Relaxed structures: monolayer PtSe2 on Tl(10-10)

The learned potential PET-MAD placed the sheet on the contact. DFT then relaxed the sheet and the contact's outer planes.

The sheet on a slab of the contact (Pt13Se26Tl48), relaxed in r2SCAN+rVV10:
87
Lattice="0 6.3816 0 -23.9489 -3.1908 0 0 0 26.0842" pbc="T T F"
Tl -17.962 -2.393 6.951
Tl -5.987 -0.798 6.951
Tl -14.968 -0.399 6.951
Tl -2.994 1.197 6.951
Tl -11.974 1.595 6.951
Tl -20.955 1.994 6.951
Tl 0 3.191 6.951
Tl -8.981 3.59 6.951
Tl -11.974 -1.595 7.709
Tl -20.955 -1.197 7.709
Tl 0 0 7.709
Tl -8.981 0.399 7.709
Tl -17.962 0.798 7.709
Tl -5.987 2.393 7.709
Tl -14.968 2.792 7.709
Tl -2.994 4.387 7.709
Tl -16.465 -1.396 9.898
Tl -4.49 0.199 9.898
Tl -13.471 0.598 9.898
Tl -22.452 0.997 9.898
Tl -1.497 2.194 9.898
Tl -10.478 2.592 9.898
Tl -19.459 2.991 9.898
Tl -7.484 4.587 9.898
Tl -22.452 -2.194 10.646
Tl -10.478 -0.598 10.646
Tl -19.459 -0.199 10.646
Tl -7.484 1.396 10.646
Tl -16.465 1.795 10.646
Tl -4.49 3.39 10.646
Tl -13.471 3.789 10.646
Tl -1.497 5.385 10.646
Tl -5.926 -0.703 12.935
Tl -14.945 -0.289 12.876
Tl -3.041 1.131 12.941
Tl -11.931 1.616 12.925
Tl -0.001 3.155 12.93
Tl -9.04 3.473 12.882
Tl -17.96 3.891 12.934
Tl -20.958 2.065 12.964
Tl -20.934 -1.117 13.465
Tl -2.996 4.295 13.452
Tl -11.987 -1.555 13.6
Tl -8.941 0.238 13.566
Tl -14.915 2.905 13.589
Tl -17.937 0.703 13.656
Tl -6.067 2.509 13.677
Tl -0.041 6.353 13.701
Se -17.552 -1.581 16.35
Se -13.859 -1.578 16.276
Se -15.718 1.612 16.328
Se -12.003 1.633 16.259
Se -8.275 1.648 16.28
Se -4.589 1.648 16.343
Se -10.146 4.839 16.266
Se -6.438 4.835 16.292
Se -21.219 -1.575 16.45
Se -23.043 1.62 16.418
Se -19.395 1.611 16.396
Se -0.922 1.632 16.402
Se -2.744 4.837 16.414
Pt -13.833 0.563 17.61
Pt -10.151 0.582 17.599
Pt -6.457 0.581 17.641
Pt -11.995 3.757 17.601
Pt -8.298 3.784 17.615
Pt -17.535 0.542 17.702
Pt -2.771 0.581 17.732
Pt -19.359 3.741 17.731
Pt -15.685 3.742 17.658
Pt -4.624 3.773 17.679
Pt -23.057 -2.637 17.764
Pt -21.205 0.552 17.767
Pt -0.933 3.757 17.754
Se -11.993 -0.495 18.928
Se -8.313 -0.468 18.949
Se -10.142 2.71 18.921
Se -15.646 -0.509 18.972
Se -4.647 -0.482 19.008
Se -17.505 2.671 19.027
Se -13.818 2.687 18.956
Se -6.487 2.714 18.978
Se -23.057 -0.507 19.094
Se -19.348 -0.526 19.084
Se -21.195 2.682 19.083
Se -2.8 2.708 19.054
Se -0.95 5.883 19.101

The sheet on a slab of the contact (Pt13Se26Tl64), relaxed in r2SCAN+rVV10:
103
Lattice="0 6.3816 0 -23.9489 -3.1908 0 0 0 29.2264" pbc="T T F"
Tl -16.465 -1.396 6.994
Tl -4.49 0.199 6.994
Tl -13.471 0.598 6.994
Tl -22.452 0.997 6.994
Tl -1.497 2.194 6.994
Tl -10.478 2.592 6.994
Tl -19.459 2.991 6.994
Tl -7.484 4.587 6.994
Tl -22.452 -2.194 7.886
Tl -10.478 -0.598 7.886
Tl -19.459 -0.199 7.886
Tl -7.484 1.396 7.886
Tl -16.465 1.795 7.886
Tl -4.49 3.39 7.886
Tl -13.471 3.789 7.886
Tl -1.497 5.385 7.886
Tl -17.962 -2.393 9.999
Tl -5.987 -0.798 9.999
Tl -14.968 -0.399 9.999
Tl -2.994 1.197 9.999
Tl -11.974 1.595 9.999
Tl -20.955 1.994 9.999
Tl 0 3.191 9.999
Tl -8.981 3.59 9.999
Tl -11.974 -1.595 10.841
Tl -20.955 -1.197 10.841
Tl 0 0 10.841
Tl -8.981 0.399 10.841
Tl -17.962 0.798 10.841
Tl -5.987 2.393 10.841
Tl -14.968 2.792 10.841
Tl -2.994 4.387 10.841
Tl -16.465 -1.396 12.991
Tl -4.49 0.199 12.991
Tl -13.471 0.598 12.991
Tl -22.452 0.997 12.991
Tl -1.497 2.194 12.991
Tl -10.478 2.592 12.991
Tl -19.459 2.991 12.991
Tl -7.484 4.587 12.991
Tl -22.452 -2.194 13.8
Tl -10.478 -0.598 13.8
Tl -19.459 -0.199 13.8
Tl -7.484 1.396 13.8
Tl -16.465 1.795 13.8
Tl -4.49 3.39 13.8
Tl -13.471 3.789 13.8
Tl -1.497 5.385 13.8
Tl -14.96 -0.324 16.028
Tl -9.053 3.478 15.992
Tl -5.934 -0.707 16.058
Tl -23.917 -0.015 16.107
Tl -3.058 1.114 16.105
Tl -11.922 1.624 16.074
Tl -20.964 2.03 16.1
Tl -17.916 3.969 16.079
Tl -20.904 -1.168 16.637
Tl -3.001 4.264 16.628
Tl -8.943 0.238 16.743
Tl -14.887 2.873 16.747
Tl -11.985 -1.538 16.762
Tl -0.05 -0.003 16.839
Tl -17.93 0.786 16.813
Tl -6.081 2.513 16.835
Se -13.891 -1.57 19.404
Se -12.024 1.633 19.378
Se -8.291 1.664 19.415
Se -10.155 4.841 19.393
Se -6.448 4.846 19.428
Se -17.583 -1.591 19.479
Se -19.436 1.614 19.539
Se -15.746 1.608 19.457
Se -4.594 1.65 19.487
Se -21.251 -1.577 19.606
Se -23.062 1.615 19.571
Se -0.945 1.643 19.56
Se -2.758 4.847 19.572
Pt -13.857 0.563 20.737
Pt -10.168 0.589 20.724
Pt -12.014 3.764 20.72
Pt -17.561 0.541 20.829
Pt -6.474 0.592 20.779
Pt -15.712 3.741 20.786
Pt -8.316 3.79 20.753
Pt -4.638 3.779 20.826
Pt -23.081 -2.638 20.92
Pt -21.232 0.548 20.923
Pt -2.793 0.587 20.891
Pt -19.387 3.737 20.875
Pt -0.954 3.762 20.914
Se -10.168 2.716 22.049
Se -15.673 -0.508 22.101
Se -12.008 -0.492 22.053
Se -8.336 -0.457 22.08
Se -13.837 2.689 22.076
Se -6.5 2.721 22.12
Se -19.362 -0.528 22.224
Se -4.675 -0.478 22.16
Se -21.222 2.681 22.24
Se -17.524 2.664 22.162
Se -2.828 2.717 22.214
Se -23.081 -0.511 22.259
Se -0.968 5.885 22.261
